Relaxed structures from a DFT study of an O vacancy near the interface of amorphous HfO2 on amorphous Al2O3

They can include metastable forms and reference structures, such as a clean host or a free molecule. Learned potentials proposed many of the starting structures, and made any amorphous part.

A periodic cell (Al52Hf40O157, charge +1, net moment 1 μB), relaxed in r2SCAN:
249
Lattice="11 0 0 0 11 0 0 0 23.3476" pbc="T T T"
Al 7.795 5.716 0.009
Al 3.324 7.13 0.004
O 0.745 4.463 0.106
O 9.584 3.096 0.234
Hf 0.062 6.481 0.295
Hf 1.214 9.474 0.277
Hf 4.714 2.267 0.44
O 2.42 0.162 0.523
O 3.763 5.417 0.515
O 7.046 7.211 0.659
Hf 8.158 1.788 0.833
Hf 4.51 9.982 0.987
Hf 8.038 8.887 1.097
O 1.743 7.591 1.155
O 9.958 8.05 1.222
O 4.396 7.798 1.354
O 8.554 10.921 1.478
O 7.515 4.966 1.635
O 1.022 1.981 1.67
Hf 5.375 5.796 1.826
O 6.288 9.775 1.825
O 4.385 1.107 2.005
Hf 10.611 3.432 1.954
O 5.059 3.741 1.979
O 10.212 5.425 2.056
O 0.848 9.833 2.298
O 7.003 1.729 2.63
Hf 2.353 0.698 2.737
O 3.406 9.902 2.68
Hf 2.858 7.946 3.018
O 3.758 6.15 3.23
Hf 10.644 8.362 3.156
O 8.426 9.028 3.187
Hf 8.439 5.252 3.415
Hf 7.356 10.87 3.372
O 6.534 6.437 3.53
Hf 5.285 2.646 3.684
O 9.506 3.478 3.699
O 1.13 7.118 3.661
O 3.439 1.883 4.096
O 9.409 6.965 4.17
O 1.236 0.855 4.416
O 7.045 3.953 4.391
O 8.922 0.53 4.522
O 4.52 4.259 4.671
Hf 7.436 7.93 4.73
O 6.298 9.717 4.707
Hf 2.756 5.354 4.874
O 3.235 8.33 4.95
O 10.782 9.162 4.994
Hf 8.335 2.469 5.111
O 6.393 1.54 5.175
O 1.826 3.639 5.38
Hf 10.748 0.12 5.498
Hf 5.799 5.524 5.674
O 7.786 6.024 5.732
O 5.768 7.558 5.92
O 4.098 0.24 6.044
Hf 2.601 1.656 6.04
Hf 4.605 9.251 6
O 1.315 6.152 6.122
Hf 10.484 7.234 6.112
O 10.268 2.086 6.197
O 10.063 5.142 6.157
O 8.562 8.621 6.206
O 3.805 5.86 6.515
O 1.391 0.056 6.824
O 8.091 3.194 6.946
O 4.309 2.827 6.98
Hf 0.623 4.147 6.994
Hf 5.589 1.221 7.196
O 0.868 8.263 7.36
O 9.873 10.646 7.426
O 7.689 0.831 7.49
Hf 8.446 5.122 7.529
O 6.295 5.031 7.565
Hf 7.897 9.839 7.583
O 5.85 10.102 7.645
O 1.639 2.478 7.754
Hf 2.473 7.024 7.757
O 3.676 8.71 7.837
O 9.55 6.97 7.876
Hf 9.388 1.808 8.095
O 10.071 3.82 8.415
O 1.508 5.298 8.4
Hf 0.625 9.998 8.393
O 3.857 0.782 8.636
Hf 4.859 4.044 8.63
O 5.971 2.365 8.909
O 4.105 5.924 9.318
O 0.007 0.881 9.359
O 8.377 9.259 9.372
Hf 4.278 9.926 9.424
Hf 2.216 1.685 9.591
O 8.39 5.492 9.564
O 3.173 3.53 9.689
O 2.124 10.363 9.757
O 2.116 7.314 9.872
Hf 9.438 7.357 9.887
O 10.961 8.746 9.939
O 8.843 2.197 10.002
O 5.804 8.462 10.007
Hf 2.153 5.252 10.311
O 5.863 10.953 10.39
O 0.782 3.776 10.544
Hf 9.593 4.058 10.533
O 5.622 3.998 10.778
Hf 5.617 1.899 10.871
Hf 4.6 7.115 10.883
O 10.557 6.058 11.002
Hf 7.249 9.618 11.076
O 3.728 1.494 11.212
O 3.63 8.912 11.197
Hf 10.198 0.851 11.304
Hf 1.513 8.904 11.363
O 8.39 7.888 11.507
O 1.301 1.45 11.569
O 8.248 0.283 11.765
O 3.209 5.985 11.986
O 6.18 6.481 12.025
O 10.18 2.699 12.122
O 8.264 4.422 12.053
Al 6.531 4.729 12.062
O 10.986 10.128 12.111
Al 0.891 3.17 12.22
Al 2.759 1.204 12.706
O 6.477 2.088 12.694
Al 10.761 6.274 12.771
O 1.12 7.461 12.828
Al 7.507 7.327 12.987
O 6.826 9.089 12.999
O 0.678 4.779 13.076
O 2.142 10.445 13.191
Al 8.128 1.329 13.336
O 2.268 2.905 13.345
O 4.267 0.631 13.618
O 9.085 6.327 13.552
Al 2.752 6.613 13.623
O 9.83 0.726 13.678
O 6.587 4.577 13.852
Al 0.349 10.666 13.878
Al 8.378 4.533 13.98
O 3.559 8.194 13.981
Al 5.63 1.543 14.188
Al 3.591 10.013 14.248
O 8.638 2.799 14.302
O 7.024 0.47 14.524
O 4.38 5.858 14.461
Al 1.544 4.086 14.666
O 6.764 7.289 14.736
Al 6.84 9.706 14.671
O 0.883 1.196 14.871
Al 10.234 2.108 14.91
Al 4.906 7.522 15.012
Al 5.386 4.6 15.125
O 1.96 5.839 15.064
O 10.842 9.624 15.213
O 10.849 3.806 15.317
O 5.186 9.488 15.297
O 5.227 2.788 15.392
O 8.24 9.166 15.608
O 8.432 5.194 15.78
O 3.085 10.807 15.761
Al 8.218 7.29 15.887
Al 2.208 1.339 16.028
O 2.419 3.193 15.977
O 9.993 7.062 16.198
O 9.673 1.195 16.322
Al 10.262 5.174 16.417
Al 9.341 10.396 16.354
Al 0.072 8.433 16.501
O 4.309 7.323 16.674
Al 2.306 6.251 16.805
O 5.862 4.883 16.868
Al 4.359 10.286 16.986
Al 5.529 2.378 17.16
O 1.637 7.905 17.155
O 5.322 0.704 17.338
Al 7.648 4.652 17.312
O 0.747 5.488 17.335
O 7.268 2.837 17.357
O 7.368 7.161 17.478
Al 8.536 1.639 17.561
O 10.362 9.666 17.637
O 8.031 10.961 17.601
O 2.518 1.54 17.735
Al 2.563 3.38 17.77
Al 5.62 7.605 17.808
O 9.596 4.368 17.91
O 3.214 5.162 17.898
O 5.534 9.32 18.019
O 2.978 10.046 18.187
O 4.439 3.155 18.415
Al 4.93 4.967 18.453
Al 2.127 8.64 18.691
Al 6.872 10.252 18.684
O 1.187 3.525 18.934
Al 0.181 5.033 19.002
O 9.154 2.039 19.135
O 7.626 5.121 19.053
Al 2.727 0.482 19.229
O 5.333 6.57 19.177
Al 10.71 10.349 19.239
Al 8.018 6.973 19.265
O 0.892 0.598 19.527
O 9.734 6.91 19.522
O 7.653 8.862 19.503
Al 8.817 3.829 19.558
O 0.703 8.972 19.703
O 3.083 7.901 19.943
O 1.124 6.244 19.962
O 6.719 0.425 20.086
Al 1.047 2.263 20.155
O 2.795 1.966 20.268
O 5.387 4.424 20.284
Al 4.015 3.193 20.381
O 9.473 10.764 20.401
Al 8.284 1.269 20.538
O 10.265 4.271 20.486
Al 0.017 7.546 20.489
O 3.813 10.624 20.533
Al 2.703 6.291 20.766
O 7.862 3.037 20.863
Al 5.745 6.08 20.99
O 7.279 6.973 21.002
O 3.002 4.514 21.101
Al 4.013 8.873 21.135
Al 7.271 8.711 21.21
Al 5.312 0.296 21.26
O 5.095 2.232 21.437
O 5.69 9.367 21.56
Al 6.415 3.482 21.663
O 4.343 6.956 21.724
O 0.522 2.41 21.851
Al 9.542 10.609 22.147
Al 10.427 3.905 22.223
O 0.11 8.092 22.221
O 8.453 0.969 22.314
O 6.412 5.092 22.436
O 1.95 6.324 22.422
O 8.414 9.261 22.46
O 9.458 5.595 22.717
O 3.14 8.956 22.779
Al 2.508 4.541 22.87
O 0.08 10.961 22.899
O 5.189 0.378 23.048
Al 1.389 1.56 23.239
O 2.849 2.785 23.217
O 6.626 2.736 23.333

A periodic cell (Al52Hf40O157, charge +2), relaxed in r2SCAN:
249
Lattice="11 0 0 0 11 0 0 0 23.3476" pbc="T T T"
O 6.644 2.621 0.045
O 2.855 2.881 0.007
Hf 0.053 6.439 0.124
Al 1.042 2.381 0.427
O 10.072 2.686 0.543
O 3.744 5.42 0.523
O 7.354 7.291 0.545
Hf 1.321 9.622 0.455
Hf 4.965 9.589 0.542
Hf 4.67 2.3 0.582
Hf 8.342 1.823 0.811
O 1.573 0.632 0.887
O 1.814 7.548 1.094
O 10.427 8.531 1.059
Hf 8.387 8.892 1.054
O 4.535 7.664 1.221
O 8.761 0.009 1.526
O 7.487 4.929 1.543
O 6.542 9.775 1.686
Hf 5.391 5.751 1.834
O 3.465 9.954 1.837
O 10.078 6.201 2.033
O 5.067 3.771 2.086
O 4.294 1.346 2.279
O 1.339 2.637 2.294
O 1.237 9.563 2.648
Hf 2.371 0.569 2.748
O 7.145 1.755 2.778
Hf 3.005 8.121 2.819
Hf 10.815 7.976 3.059
O 8.636 8.946 3.139
Hf 8.534 5.305 3.182
Hf 7.523 10.844 3.269
O 4.041 6.365 3.353
O 6.76 6.498 3.429
O 9.513 3.506 3.644
O 1.5 6.92 3.667
Hf 5.097 2.624 3.798
O 0.73 0.814 4.048
Hf 0.364 2.787 3.97
O 9.499 6.905 4.327
O 3.163 1.789 4.419
O 7.035 4.087 4.39
O 3.414 9.013 4.547
O 8.895 0.524 4.621
O 4.375 4.256 4.704
Hf 7.551 7.947 4.706
O 6.451 9.784 4.661
Hf 2.716 5.575 4.766
O 10.948 8.959 4.927
Hf 8.204 2.531 5.051
O 1.539 3.886 5.158
O 6.301 1.747 5.313
Hf 10.694 10.843 5.455
Hf 5.787 5.57 5.606
O 5.765 7.609 5.739
O 7.738 6.183 5.891
Hf 4.729 9.323 5.939
O 10.379 2.194 5.966
O 4.316 0.283 6.14
O 10.06 5.205 6.237
O 1.327 6.239 6.192
Hf 10.47 7.282 6.193
O 8.682 8.767 6.166
Hf 2.816 1.559 6.429
O 3.789 6.108 6.392
O 1.403 0.038 6.689
O 8.167 3.231 6.915
O 4.337 2.887 7.098
Hf 0.638 4.293 7.067
Hf 5.74 1.285 7.28
O 0.904 8.319 7.431
O 9.95 10.717 7.432
O 7.798 0.886 7.486
O 6.226 5.011 7.501
Hf 8.398 5.177 7.535
Hf 7.969 9.892 7.607
O 5.952 10.162 7.685
O 1.583 2.574 7.774
Hf 2.526 7.082 7.804
O 3.701 8.796 7.769
O 9.476 7.059 7.928
Hf 9.521 1.88 8.012
O 10.116 3.876 8.415
Hf 0.681 10.039 8.441
O 3.695 0.853 8.539
O 1.474 5.423 8.483
Hf 4.904 4.087 8.737
O 6.005 2.375 9.007
O 4.103 5.979 9.293
O 0.066 0.935 9.357
O 8.412 9.341 9.414
Hf 4.243 9.986 9.413
O 8.37 5.502 9.573
Hf 2.133 1.807 9.695
O 3.154 3.611 9.7
O 2.136 10.404 9.797
O 8.902 2.193 9.905
Hf 9.454 7.393 9.919
O 10.992 8.771 9.939
O 2.226 7.389 9.961
O 5.766 8.504 9.979
Hf 2.119 5.285 10.381
O 5.791 10.994 10.382
O 0.815 3.709 10.54
Hf 9.566 4.059 10.525
O 5.572 4.011 10.821
Hf 4.53 7.193 10.885
Hf 5.58 1.912 10.956
O 10.591 6.041 10.977
Hf 7.198 9.639 11.065
O 3.664 1.534 11.215
O 3.652 9.022 11.238
Hf 10.139 0.858 11.304
Hf 1.522 8.95 11.428
O 8.365 7.914 11.502
O 1.243 1.429 11.627
O 8.171 0.341 11.74
O 8.216 4.405 12.02
O 3.22 5.973 12.006
O 6.142 6.528 12.001
O 10.133 2.716 12.1
Al 6.496 4.787 12.066
O 10.93 10.13 12.103
Al 0.848 3.158 12.251
Al 2.715 1.19 12.734
O 6.42 2.084 12.753
Al 10.748 6.269 12.77
O 1.104 7.456 12.822
O 0.679 4.781 13.046
Al 7.479 7.346 12.98
O 6.809 9.113 12.989
O 2.095 10.415 13.177
Al 8.068 1.322 13.356
O 2.23 2.886 13.369
O 9.062 6.305 13.511
O 4.224 0.602 13.61
O 9.784 0.731 13.644
Al 2.748 6.579 13.645
O 6.562 4.602 13.838
Al 0.287 10.653 13.879
Al 8.35 4.523 13.965
O 3.533 8.173 13.966
Al 5.574 1.504 14.236
Al 3.552 9.98 14.24
O 8.59 2.789 14.298
O 6.985 0.448 14.542
O 4.356 5.857 14.466
Al 1.514 4.053 14.688
O 6.742 7.298 14.714
Al 6.808 9.682 14.681
O 0.825 1.165 14.879
Al 10.176 2.083 14.92
Al 4.882 7.517 15.02
Al 5.36 4.595 15.112
O 1.937 5.798 15.062
O 10.79 9.588 15.186
O 10.797 3.782 15.265
O 5.147 9.467 15.291
O 5.153 2.801 15.358
O 8.207 9.141 15.615
O 3.013 10.753 15.743
O 8.389 5.175 15.764
Al 8.179 7.265 15.897
Al 2.156 1.292 16.039
O 2.363 3.148 15.999
O 9.966 7.016 16.16
O 9.585 1.151 16.313
Al 10.21 5.132 16.404
Al 9.286 10.357 16.384
Al 0.029 8.396 16.469
O 4.29 7.328 16.68
O 5.838 4.851 16.848
Al 2.242 6.178 16.817
Al 4.304 10.252 16.972
Al 5.454 2.372 17.119
O 1.574 7.828 17.131
O 5.223 0.707 17.221
O 7.198 2.769 17.278
Al 7.627 4.547 17.274
O 0.722 5.337 17.299
O 7.302 7.182 17.461
Al 8.449 1.583 17.563
O 10.354 9.641 17.62
O 2.494 1.488 17.737
O 7.97 10.897 17.655
Al 2.527 3.331 17.791
Al 5.577 7.629 17.82
O 9.543 4.257 17.867
O 3.198 5.137 17.918
O 5.489 9.345 18.05
O 2.908 9.984 18.165
O 4.416 3.135 18.418
Al 4.94 4.955 18.444
Al 2.05 8.577 18.663
Al 6.85 10.19 18.786
O 1.185 3.408 18.996
Al 0.139 4.869 18.967
O 7.549 5.035 18.998
O 9.005 2.039 19.136
Al 2.711 0.421 19.208
O 5.369 6.561 19.184
O 9.631 6.782 19.216
Al 7.906 6.882 19.223
Al 10.706 10.293 19.241
O 0.9 0.524 19.572
Al 8.761 3.806 19.583
O 7.501 8.754 19.608
O 0.614 8.848 19.684
O 1.085 6.155 19.814
O 3.059 7.844 19.87
O 6.644 0.386 20.191
O 2.861 1.88 20.275
Al 1.105 2.165 20.276
O 5.388 4.399 20.281
Al 10.852 7.35 20.266
O 9.361 10.747 20.26
Al 4.01 3.187 20.353
O 10.212 4.24 20.491
O 3.89 10.537 20.465
Al 8.235 1.257 20.558
Al 2.629 6.249 20.66
O 7.846 3.036 20.957
Al 5.696 6.026 21.003
O 2.99 4.495 21.056
O 7.305 6.82 21.067
Al 3.961 8.81 21.086
Al 5.171 0.451 21.278
Al 7.232 8.568 21.331
O 5.06 2.276 21.485
O 4.315 6.937 21.679
Al 6.389 3.458 21.752
O 5.637 9.205 21.843
O 0.506 2.377 21.906
O 10.527 7.476 21.952
Al 9.584 10.531 21.979
O 8.605 0.971 22.317
Al 10.382 3.782 22.277
O 1.944 6.365 22.318
O 8.367 9.336 22.422
O 0.187 10.273 22.425
O 6.275 5.064 22.526
O 3.091 8.959 22.696
Al 2.544 4.578 22.82
O 9.389 5.189 22.861
O 4.912 0.414 23.074
O 0.812 4.438 23.322
Al 7.777 5.693 23.264
Al 3.281 7.103 23.285

A periodic cell (Al52Hf40O157, charge +1, net moment 1 μB), relaxed in r2SCAN:
249
Lattice="11 0 0 0 11 0 0 0 23.3476" pbc="T T T"
Al 1.453 1.901 0.036
Al 3.287 7.254 0.004
Hf 0.127 6.567 0.118
O 9.711 2.888 0.311
Al 7.874 5.508 0.264
Hf 4.802 2.415 0.445
Hf 1.151 9.601 0.372
O 2.237 0.361 0.589
O 3.703 5.538 0.56
Hf 8.18 1.678 0.786
O 7.04 6.96 0.955
Hf 4.498 10.076 0.974
O 1.727 7.634 1.112
O 9.932 8.064 1.131
Hf 7.988 8.785 1.135
O 4.35 7.933 1.359
O 8.535 10.839 1.511
O 1.043 2.335 1.779
O 8.348 4.682 1.797
O 6.254 9.783 1.792
Hf 10.504 3.864 1.918
Hf 5.216 5.972 1.943
O 4.38 1.32 2.011
O 5.237 3.897 1.956
O 10.813 5.822 2.089
O 0.871 9.611 2.405
O 7.029 1.707 2.582
O 3.371 10.106 2.615
Hf 2.346 0.929 2.772
Hf 2.797 8.167 3.031
Hf 10.682 7.962 3.054
O 8.353 8.907 3.168
O 3.792 6.399 3.318
Hf 7.364 10.849 3.382
O 9.588 3.247 3.583
O 6.55 6.28 3.563
Hf 5.308 2.689 3.679
Hf 8.422 5.078 3.843
O 1.316 6.993 3.791
O 3.451 1.944 4.148
O 9.409 6.881 4.25
O 1.24 0.848 4.431
O 8.954 0.442 4.494
O 6.907 3.85 4.515
O 4.4 4.328 4.555
Hf 7.383 7.887 4.718
O 6.288 9.684 4.702
Hf 2.616 5.444 4.808
O 3.16 8.635 4.912
O 10.778 9.012 4.896
O 6.399 1.449 5.115
Hf 8.38 2.414 5.128
O 1.78 3.672 5.375
Hf 10.756 10.97 5.437
Hf 5.664 5.502 5.674
O 7.69 5.996 5.772
O 5.675 7.538 5.845
Hf 4.598 9.288 6.019
O 4.097 0.282 6.07
Hf 2.567 1.662 6.056
O 9.978 5.079 6.091
Hf 10.438 7.249 6.134
O 10.249 2.007 6.199
O 1.218 6.131 6.181
O 8.514 8.571 6.196
O 3.702 5.946 6.436
O 1.382 0.028 6.812
O 4.346 2.866 6.975
O 8.051 3.135 6.989
Hf 0.588 4.152 6.989
Hf 5.604 1.24 7.17
O 0.842 8.264 7.37
O 9.872 10.571 7.384
O 7.698 0.789 7.476
Hf 8.385 5.068 7.53
O 6.228 5.033 7.572
Hf 7.884 9.807 7.579
O 5.839 10.109 7.661
O 1.63 2.482 7.751
Hf 2.427 7.02 7.777
O 3.658 8.699 7.845
O 9.52 6.919 7.884
Hf 9.392 1.774 8.08
O 10.053 3.799 8.404
O 1.498 5.275 8.416
Hf 0.62 9.999 8.395
O 3.844 0.788 8.637
Hf 4.869 4.016 8.683
O 5.979 2.329 8.932
O 10.995 0.856 9.349
O 4.089 5.909 9.319
O 8.374 9.243 9.37
Hf 4.271 9.922 9.419
Hf 2.215 1.682 9.592
O 8.365 5.454 9.568
O 3.157 3.523 9.705
O 2.122 10.354 9.765
O 2.087 7.301 9.88
Hf 9.432 7.333 9.885
O 10.946 8.734 9.94
O 8.85 2.169 10.007
O 5.806 8.445 10.002
Hf 2.131 5.24 10.322
O 5.851 10.926 10.412
O 0.765 3.753 10.54
Hf 9.58 4.03 10.527
O 5.619 3.973 10.795
Hf 5.628 1.866 10.89
Hf 4.603 7.099 10.877
O 10.554 6.039 10.996
Hf 7.249 9.598 11.075
O 3.73 1.488 11.21
O 3.626 8.892 11.187
Hf 10.193 0.838 11.304
Hf 1.507 8.891 11.352
O 8.385 7.864 11.505
O 1.3 1.437 11.566
O 8.246 0.266 11.775
O 3.212 5.979 11.985
O 6.178 6.461 12.029
O 10.176 2.682 12.132
O 8.264 4.405 12.062
Al 6.532 4.71 12.075
O 10.99 10.119 12.114
Al 0.887 3.153 12.218
Al 2.764 1.195 12.702
O 6.492 2.084 12.708
Al 10.76 6.262 12.764
O 1.118 7.451 12.823
Al 7.506 7.31 12.987
O 6.827 9.072 13
O 0.69 4.772 13.061
O 2.149 10.445 13.2
Al 8.137 1.318 13.345
O 2.269 2.894 13.342
O 4.287 0.621 13.598
O 9.089 6.315 13.553
Al 2.748 6.617 13.611
O 9.838 0.715 13.685
O 6.592 4.559 13.866
Al 0.359 10.66 13.878
Al 8.386 4.52 13.985
O 3.565 8.191 13.979
Al 5.64 1.532 14.192
Al 3.605 10.012 14.242
O 8.644 2.788 14.315
O 7.03 0.456 14.532
O 4.386 5.844 14.461
Al 1.553 4.093 14.655
O 6.766 7.279 14.739
Al 6.846 9.69 14.668
O 0.894 1.194 14.877
Al 10.247 2.105 14.909
Al 4.908 7.508 15.007
Al 5.385 4.583 15.13
O 1.967 5.845 15.051
O 10.849 9.617 15.21
O 10.858 3.808 15.305
O 5.189 9.482 15.298
O 5.228 2.762 15.414
O 8.247 9.154 15.604
O 8.449 5.189 15.784
O 3.121 10.844 15.751
Al 8.22 7.284 15.892
Al 2.225 1.363 16.023
O 2.43 3.211 15.972
O 9.998 7.061 16.21
O 9.695 1.192 16.322
Al 9.346 10.393 16.344
Al 10.284 5.176 16.413
Al 0.077 8.435 16.506
O 4.288 7.302 16.667
Al 2.349 6.266 16.788
O 5.876 4.877 16.864
Al 4.361 10.302 16.983
O 1.652 7.915 17.143
Al 5.549 2.367 17.183
O 7.287 2.831 17.344
Al 7.66 4.64 17.303
O 0.785 5.482 17.314
O 5.37 0.685 17.405
Al 8.549 1.631 17.547
O 7.347 7.154 17.473
O 10.369 9.684 17.632
O 8.03 10.961 17.577
O 2.573 1.571 17.729
Al 2.581 3.405 17.767
Al 5.598 7.597 17.811
O 9.642 4.359 17.912
O 3.243 5.159 17.892
O 5.501 9.307 18.001
O 2.975 10.089 18.173
O 4.495 3.171 18.453
Al 4.964 4.974 18.456
Al 6.814 10.302 18.635
Al 2.146 8.674 18.664
O 1.22 3.53 18.943
Al 0.216 5.029 18.98
O 7.648 5.098 19.037
O 9.156 2.026 19.125
Al 2.752 0.523 19.229
O 5.31 6.568 19.187
Al 7.998 6.978 19.245
Al 10.727 10.386 19.229
O 0.912 0.636 19.526
Al 8.864 3.825 19.548
O 9.72 6.921 19.463
O 7.596 8.896 19.473
O 0.722 9.004 19.658
O 1.148 6.281 19.903
O 3.111 7.967 19.933
O 6.705 0.465 20.055
Al 1.084 2.284 20.186
O 2.833 2.012 20.282
O 5.463 4.45 20.335
Al 4.064 3.232 20.393
Al 0.01 7.574 20.395
O 9.469 10.745 20.398
Al 8.291 1.244 20.525
O 10.313 4.265 20.484
O 3.838 10.684 20.514
Al 2.736 6.357 20.703
O 7.975 3.035 20.916
O 7.258 6.985 20.96
O 3.061 4.594 21.07
Al 5.756 6.094 21.067
Al 3.996 8.954 21.148
Al 7.199 8.715 21.164
Al 5.327 0.357 21.269
O 5.156 2.287 21.45
O 5.668 9.436 21.598
Al 6.501 3.518 21.654
O 4.37 7.035 21.755
O 0.55 2.389 21.884
O 0.021 8.103 22.102
Al 9.427 10.461 22.131
Al 10.404 3.859 22.226
O 8.318 0.839 22.298
O 1.986 6.426 22.347
O 6.496 5.088 22.519
O 8.293 9.152 22.477
Al 2.542 4.668 22.828
O 9.467 5.455 22.804
O 3.11 9.087 22.784
O 10.838 10.814 23.017
O 5.149 0.485 23.061
O 2.939 2.947 23.222
O 6.738 2.753 23.327
O 0.767 4.513 23.319

A periodic cell (Al52Hf40O157), relaxed in r2SCAN:
249
Lattice="11 0 0 0 11 0 0 0 23.3476" pbc="T T T"
O 0.753 4.457 0.137
Al 3.331 7.095 0.066
Hf 0.054 6.498 0.308
Hf 1.197 9.46 0.331
O 2.408 0.129 0.501
Hf 4.675 2.167 0.467
O 9.653 3.029 0.463
O 3.783 5.38 0.521
O 7.035 7.219 0.593
Hf 8.169 1.768 0.754
Hf 7.998 8.897 1.062
Hf 4.462 9.905 1.065
O 9.921 8.085 1.19
O 1.675 7.587 1.252
O 4.395 7.724 1.431
O 8.586 10.914 1.429
O 0.9 1.838 1.614
O 7.49 4.969 1.593
O 6.282 9.78 1.82
Hf 5.366 5.766 1.871
O 5.037 3.668 1.965
O 10.249 5.516 2.045
O 4.35 0.996 2.075
Hf 0.062 3.666 2.131
O 0.686 9.973 2.261
O 7.019 1.681 2.514
O 3.223 9.79 2.648
Hf 2.285 0.693 2.686
Hf 10.506 8.52 3.139
O 3.645 6.008 3.245
Hf 2.771 7.804 3.204
O 8.387 9.042 3.172
Hf 8.47 5.242 3.341
Hf 7.367 10.866 3.393
O 6.523 6.426 3.487
O 9.655 3.435 3.556
Hf 5.481 2.61 3.663
O 0.937 7.323 3.836
O 3.384 2.268 3.977
Hf 2.771 4.258 4.048
O 9.348 6.99 4.134
O 7.226 3.831 4.21
O 9.023 0.528 4.426
O 1.388 0.778 4.46
O 4.786 4.254 4.578
O 6.239 9.695 4.619
Hf 7.425 7.896 4.729
O 3.22 8.397 5.028
O 10.682 9.202 5.039
O 6.546 1.462 5.094
Hf 8.497 2.465 5.053
Hf 10.809 0.13 5.51
O 1.699 3.461 5.461
O 7.733 5.989 5.695
Hf 5.707 5.58 5.799
O 4.167 0.322 5.892
Hf 10.829 7.176 5.949
O 5.701 7.568 5.903
Hf 4.63 9.325 5.99
Hf 2.629 1.658 6.149
O 10.176 5.149 6.053
O 1.53 6.075 6.136
O 10.321 2.048 6.159
O 8.386 8.713 6.209
O 1.443 0.077 6.866
O 4.325 2.821 6.865
O 8.2 3.238 6.853
Hf 0.734 4.278 7.038
O 4.004 5.57 6.955
Hf 5.637 1.275 7.175
O 1.031 8.262 7.313
Hf 8.545 5.187 7.445
O 9.925 10.651 7.425
O 7.74 0.911 7.502
O 6.439 5.015 7.625
Hf 7.928 9.915 7.609
O 5.871 10.184 7.603
Hf 2.653 6.957 7.728
O 1.672 2.535 7.809
O 9.692 7.005 7.76
O 3.752 8.735 7.86
Hf 9.457 1.864 8.068
O 10.143 3.868 8.379
Hf 0.67 9.945 8.377
O 3.838 0.811 8.543
Hf 4.803 4.193 8.512
O 1.493 5.449 8.517
O 5.921 2.448 8.835
O 0.036 0.899 9.353
O 4.125 5.965 9.442
O 8.42 9.254 9.373
Hf 4.296 9.988 9.428
O 8.473 5.542 9.502
Hf 2.218 1.709 9.604
O 3.211 3.559 9.706
O 2.146 10.389 9.749
Hf 9.483 7.37 9.808
O 0.031 8.728 9.923
O 8.872 2.253 9.963
O 2.278 7.39 10.026
O 5.789 8.509 10.023
O 5.931 0.02 10.309
Hf 2.205 5.277 10.38
Hf 9.62 4.104 10.508
O 0.815 3.789 10.554
Hf 5.611 1.982 10.796
O 5.649 4.035 10.775
O 10.586 6.085 10.997
Hf 4.537 7.224 10.958
Hf 7.267 9.63 11.048
O 3.742 1.468 11.188
Hf 10.213 0.87 11.274
O 3.675 9.074 11.284
Hf 1.558 8.939 11.385
O 8.412 7.889 11.465
O 1.309 1.462 11.58
O 8.277 0.298 11.734
O 8.274 4.474 12.028
Al 6.535 4.791 12.04
O 6.166 6.536 12.04
O 10.179 2.713 12.107
O 3.23 5.978 12.071
O 10.984 10.147 12.095
Al 0.886 3.181 12.226
O 6.476 2.074 12.648
Al 2.769 1.21 12.696
Al 10.765 6.299 12.763
O 1.128 7.481 12.861
Al 7.529 7.356 12.957
O 6.867 9.114 12.986
O 0.666 4.789 13.09
O 2.131 10.459 13.204
Al 8.127 1.339 13.298
O 2.266 2.913 13.351
O 4.254 0.645 13.63
O 9.089 6.354 13.559
O 9.82 0.735 13.68
Al 2.736 6.623 13.667
O 6.585 4.592 13.832
Al 0.335 10.678 13.866
Al 8.376 4.55 13.957
O 3.557 8.2 13.998
Al 5.637 1.555 14.15
Al 3.588 10.022 14.249
O 8.633 2.815 14.277
O 7.027 0.483 14.505
O 4.372 5.867 14.505
Al 1.535 4.08 14.675
O 6.764 7.305 14.727
Al 6.844 9.718 14.658
O 0.867 1.201 14.878
Al 10.216 2.112 14.905
Al 4.912 7.53 15.025
Al 5.393 4.603 15.115
O 1.94 5.831 15.094
O 10.834 9.627 15.203
O 10.841 3.803 15.336
O 5.189 9.502 15.29
O 5.231 2.794 15.367
O 8.232 9.168 15.611
O 8.421 5.189 15.781
O 3.067 10.792 15.771
Al 8.211 7.284 15.875
Al 2.192 1.328 16.033
O 2.408 3.184 15.99
O 9.985 7.06 16.2
O 9.649 1.198 16.316
Al 9.335 10.397 16.342
Al 10.244 5.166 16.432
Al 0.066 8.433 16.489
O 4.316 7.344 16.688
Al 2.263 6.234 16.831
O 5.846 4.868 16.874
Al 4.35 10.279 16.988
Al 5.504 2.381 17.14
O 1.626 7.901 17.161
O 5.294 0.71 17.319
Al 7.634 4.645 17.32
O 7.247 2.829 17.355
O 0.71 5.492 17.376
O 7.368 7.133 17.478
Al 8.511 1.633 17.555
O 10.353 9.663 17.623
O 8.021 10.952 17.607
O 2.47 1.523 17.746
Al 2.531 3.365 17.784
Al 5.624 7.598 17.82
O 9.566 4.357 17.926
O 3.185 5.158 17.914
O 5.533 9.318 18.023
O 2.97 10.036 18.204
O 4.402 3.139 18.403
Al 4.9 4.953 18.453
Al 2.122 8.627 18.701
Al 6.879 10.222 18.693
O 1.15 3.523 18.948
Al 0.135 5.033 19.047
O 9.133 2.022 19.13
O 7.601 5.096 19.07
Al 2.684 0.47 19.246
O 5.326 6.554 19.181
Al 10.691 10.332 19.226
Al 8.015 6.935 19.267
O 0.851 0.591 19.541
O 9.736 6.847 19.526
O 7.655 8.821 19.493
Al 8.793 3.804 19.581
O 0.676 8.949 19.69
O 1.107 6.211 20.017
O 3.049 7.878 19.971
O 6.689 0.389 20.09
Al 0.99 2.266 20.172
O 2.743 1.958 20.276
O 5.339 4.396 20.278
Al 3.969 3.173 20.397
O 9.437 10.731 20.37
Al 8.254 1.236 20.509
O 10.23 4.216 20.542
Al 0.006 7.526 20.497
O 3.748 10.598 20.57
Al 2.685 6.271 20.821
O 7.81 2.992 20.852
Al 5.73 6.05 20.987
O 7.273 6.941 21.003
O 2.972 4.489 21.146
Al 7.247 8.678 21.197
Al 3.979 8.84 21.169
Al 5.268 0.251 21.271
O 5.048 2.185 21.435
O 5.666 9.335 21.513
Al 6.365 3.437 21.657
O 4.332 6.925 21.737
O 0.469 2.389 21.876
Al 9.542 10.57 22.115
O 0.087 8.075 22.218
O 8.464 0.949 22.278
Al 10.37 3.853 22.334
O 6.407 5.048 22.405
O 8.385 9.255 22.426
O 1.95 6.324 22.483
O 9.446 5.528 22.747
O 3.146 8.898 22.839
O 0.097 10.912 22.824
Al 2.513 4.505 22.922
O 5.132 0.296 23.065
Al 1.315 1.487 23.222
O 2.826 2.73 23.246
O 6.586 2.661 23.305
Al 7.767 5.712 23.323
